Relaxed surfaces of ZnAgInSe3 (I-42d)

Miller indices refer to the conventional cell with roughly a = 6.0 Å, c = 35.1 Å. A slab's termination, or an adsorbate's site, needn't be the most stable one. Unless it was free, the lattice is the bulk crystal's, which may come from another functional.

A (110) slab (12 Ag, 12 In, 36 Se and 12 Zn atoms), relaxed in r2SCAN:
72
Lattice="8.4041 0 0 -4.2021 17.774 0 0 0 24.9909" pbc="T T F"
Se 6.342 4.393 6.613
Se -2.126 16.779 6.793
Se 2.128 4.218 7.236
Se -2.169 10.215 7.237
Se 2.114 10.15 7.198
Se 2.096 16.55 7.267
In -0.083 5.42 7.718
Ag 4.379 5.491 7.806
Zn -0.125 17.521 7.834
Ag 0.004 11.433 7.886
Zn -4.1 17.566 7.869
In 4.143 11.424 7.975
Ag 6.31 3.252 8.938
Ag -2.009 15.438 8.995
Se -0.036 7.5 9.23
Zn 2.063 8.85 9.242
Zn 6.285 8.863 9.241
Se 4.321 13.638 9.253
In 2.076 14.981 9.34
Se 4.183 7.517 9.409
Se -0.09 13.543 9.386
Se 4.324 1.448 9.524
In 2.172 2.89 9.456
Se -0.05 1.512 9.568
Ag 4.211 11.824 11.191
Se -2.072 10.241 11.327
Se 2.06 10.275 11.316
Se 6.255 4.416 11.394
Ag -0.029 5.996 11.4
In -0.023 11.867 11.415
Se -2.106 16.534 11.44
In 4.18 5.993 11.531
Se 2.125 16.481 11.497
Zn -0.012 0.09 11.584
Zn 4.236 0.058 11.575
Se 2.094 4.43 11.572
Zn -2.067 8.945 13.416
Zn 2.089 8.977 13.407
Se 4.195 13.317 13.419
Se 0.024 7.594 13.494
In -2.123 14.88 13.46
In 6.28 2.98 13.576
Se 4.197 7.647 13.551
Se -0.049 13.303 13.597
Ag 2.072 14.883 13.591
Se -0.041 1.388 13.674
Se 4.231 1.354 13.663
Ag 2.11 2.937 13.8
Se 2.051 10.399 15.423
Se -1.979 10.335 15.467
In 4.273 11.777 15.535
Se 6.213 4.656 15.605
Se -2.12 16.404 15.582
Se 2.22 4.751 15.738
In -0.025 6.094 15.651
Zn -0.018 17.75 15.75
Zn 4.164 17.737 15.748
Se 2.065 16.387 15.76
Ag 4.294 6.551 15.996
Ag 0.007 12.139 16.053
In 2.042 2.537 17.015
Ag 6.308 2.546 17.105
Zn 2.204 8.679 17.121
Zn 6.178 8.634 17.157
Ag -1.924 14.378 17.185
In 2.018 14.307 17.272
Se -0.005 7.663 17.724
Se 0.013 1.263 17.793
Se 4.134 1.328 17.754
Se 4.23 13.105 17.755
Se 4.177 7.892 18.198
Se 0.039 13.28 18.377

A (105) slab (12 Ag, 12 In, 36 Se and 12 Zn atoms), relaxed in r2SCAN with the first 27 atoms held:
72
Lattice="5.9426 0 0 -2.9713 23.1653 0 0 0 27.8763" pbc="T T F"
Se 1.461 9.788 11.557
Ag 2.971 7.658 11.76
Se 1.501 5.464 11.862
Ag 2.971 3.27 11.965
Se 1.461 1.141 12.167
Zn 0 22.362 12.432
Se -1.45 20.379 12.744
In 0 18.214 12.837
Se -1.486 16.084 13.014
Ag 0 13.9 13.105
Se 4.421 11.777 13.299
Zn 0 9.826 13.572
Se 4.482 7.837 13.891
In 0 5.678 13.977
Se 4.442 3.559 14.142
In 0 1.439 14.306
Se 1.511 22.446 14.392
Zn 2.971 20.456 14.712
Se 1.45 18.505 14.985
Ag 2.971 16.382 15.179
Se 1.486 14.198 15.27
In 2.971 12.069 15.446
Se 1.521 9.904 15.54
Zn 2.971 7.921 15.852
Se 1.461 5.977 16.117
Ag 2.971 3.847 16.319
Se 1.501 1.653 16.422
Se 1.064 9.364 6.947
Se 1.537 4.938 7.62
Ag 2.448 7.398 7.871
Ag 2.865 10.726 7.878
Se -1.546 20.002 7.894
Se 1.348 1.029 8.138
Zn 2.59 3.053 8.587
Se -1.504 15.633 8.691
In -0.437 22.025 8.815
Ag -0.482 18.009 9.092
In 0.115 9.481 9.317
Se -1.394 11.683 9.421
Se 4.453 7.419 9.568
In 0.055 5.333 9.671
Zn -0.296 13.871 9.664
Se 4.567 3.111 9.905
Zn -0.05 1.066 10.171
Ag -2.496 20.109 10.312
Se 1.513 22.193 10.476
Se 1.562 18.144 10.732
In 3.023 15.992 10.813
Se 1.636 13.759 11.044
Zn 2.979 11.666 11.318
Se -1.441 20.646 16.649
Ag 0.293 22.821 16.727
Zn -0.036 18.618 16.98
Se -1.367 16.581 17.229
In 0.044 14.34 17.468
Se -1.422 12.197 17.563
Se 4.487 8.128 17.805
Ag 0.449 10.215 17.966
Zn -0.043 6.089 18.119
In 2.552 20.898 18.286
Se 4.596 4.048 18.364
Zn 2.582 16.654 18.543
In 0.124 1.853 18.675
Se 1.375 18.731 19.001
Se 1.416 23.001 19.093
Ag 2.463 12.401 19.194
In 2.542 8.329 19.467
Se 1.479 14.807 19.545
Zn 2.597 4.122 19.698
Se 1.367 6.154 20.141
Se 1.436 10.37 20.365
Se 1.812 2.086 20.527

A (106) slab (20 Ag, 20 In, 60 Se and 20 Zn atoms), relaxed in r2SCAN:
120
Lattice="5.9426 0 0 0 50.3486 0 0 0 23.0674" pbc="T T F"
Se 4.804 48.101 6.74
Se 4.706 10.424 6.815
Se 4.461 27.283 6.922
Se 4.443 2.039 7.01
Se 4.426 39.862 7.003
Se 4.324 6.571 7.072
Se 4.583 14.705 7.069
Se 4.212 44.31 7.142
Se 4.517 35.247 7.283
Se 4.486 22.729 7.436
Ag 5.465 4.349 7.588
Se 4.332 31.397 7.604
Zn 5.645 8.401 7.734
Se 4.396 18.855 7.701
Ag 5.419 37.629 7.667
Ag 5.434 42.117 7.669
In 5.681 50.229 7.708
Zn 5.614 46.046 7.808
Ag 5.431 25.143 7.89
In 5.446 12.464 8.127
In 5.545 29.2 8.111
Zn 5.615 33.357 8.196
In 5.602 16.702 8.281
Zn 5.649 20.887 8.324
Ag 3.281 48.101 8.856
Zn 3.13 6.365 9.127
Ag 3.371 10.544 9.101
In 3.087 39.887 9.15
In 3.022 2.244 9.173
Se 1.587 4.406 9.214
Se 1.656 8.418 9.194
Zn 3.067 43.994 9.225
Ag 3.449 27.237 9.319
Se 1.557 37.735 9.263
Se 1.541 42.042 9.31
Se 1.576 46.094 9.27
Se 1.735 50.322 9.303
Ag 3.407 14.696 9.447
In 3.031 35.59 9.353
Se 1.597 25.183 9.48
Se 1.661 12.607 9.552
In 3.075 23.066 9.561
Se 1.59 33.371 9.589
Zn 3.007 18.793 9.749
Se 1.643 20.801 9.699
Zn 2.961 31.325 9.658
Se 1.551 29.258 9.771
Se 1.616 16.712 9.901
Zn 0.099 4.276 11.152
Se 4.57 6.28 11.24
Ag 5.907 0.028 11.309
Se 4.522 2.307 11.337
In 0.216 8.375 11.336
Zn 0.085 41.971 11.273
Se 4.525 43.981 11.325
Se 4.487 48.193 11.298
Ag 5.907 37.852 11.369
Se 4.453 40.056 11.419
In 0.128 46.073 11.428
Se 4.563 10.464 11.534
Se 4.474 35.638 11.534
In 0.128 25.203 11.639
Se 4.453 31.22 11.648
In 0.216 12.553 11.732
Se 4.522 18.621 11.73
Se 4.525 27.296 11.742
Ag 5.907 33.424 11.698
Se 4.57 14.648 11.828
Ag 5.907 20.9 11.758
Se 4.487 23.083 11.77
Zn 0.085 29.305 11.795
Zn 0.099 16.651 11.916
Se 1.616 4.216 13.166
Zn 3.007 2.134 13.318
Se 1.551 42.018 13.297
Se 1.643 0.126 13.369
Zn 2.961 39.952 13.409
Se 1.661 8.321 13.515
Se 1.59 37.906 13.479
In 3.075 48.211 13.507
Ag 3.407 6.232 13.62
Se 1.597 46.094 13.588
In 3.031 35.686 13.714
Ag 3.449 44.039 13.748
Se 1.735 20.955 13.764
Se 1.576 25.182 13.797
Zn 3.067 27.282 13.843
Se 1.541 29.234 13.757
Se 1.557 33.541 13.804
Se 1.656 12.509 13.874
Zn 3.13 14.563 13.94
Se 1.587 16.522 13.853
In 3.022 18.684 13.894
In 3.087 31.389 13.917
Ag 3.371 10.384 13.966
Ag 3.281 23.175 14.211
Zn 5.649 0.041 14.744
In 5.602 4.226 14.786
In 5.446 8.464 14.94
Zn 5.615 37.92 14.872
In 5.545 42.076 14.957
Ag 5.431 46.133 15.178
Zn 5.645 12.527 15.333
Zn 5.614 25.23 15.259
Se 4.396 2.073 15.366
In 5.681 21.047 15.359
Ag 5.434 29.159 15.399
Ag 5.419 33.647 15.4
Ag 5.465 16.579 15.479
Se 4.332 39.879 15.463
Se 4.486 48.547 15.631
Se 4.517 36.029 15.785
Se 4.212 26.966 15.925
Se 4.583 6.223 15.998
Se 4.324 14.357 15.996
Se 4.443 18.889 16.058
Se 4.426 31.415 16.065
Se 4.461 43.993 16.146
Se 4.706 10.504 16.253
Se 4.804 23.175 16.327

A (001) slab (4 Ag, 4 In, 12 Se and 4 Zn atoms), relaxed in r2SCAN with the first 14 atoms held:
24
Lattice="5.9426 0 0 0 5.9426 0 0 0 32.174" pbc="T T F"
Se 4.472 1.486 11.643
Se 1.47 4.457 11.643
In 2.971 2.971 13.164
Ag 0 0 13.261
Se 1.511 1.521 14.765
Se 4.432 4.421 14.765
Zn 2.971 0 16.087
Zn 0 2.971 16.087
Se 4.492 1.461 17.409
Se 1.45 4.482 17.409
Ag 2.971 2.971 18.913
In 0 0 19.01
Se 1.486 1.501 20.53
Se 4.457 4.442 20.53
Zn 0 0 8.427
Se 1.668 1.515 8.453
Se 4.275 4.428 8.453
Ag 0 2.971 9.941
In 2.971 0 10.142
In 2.971 0 22.034
Ag 0 2.971 22.239
Zn 0 0 23.669
Se 4.265 1.522 23.717
Se 1.678 4.421 23.717
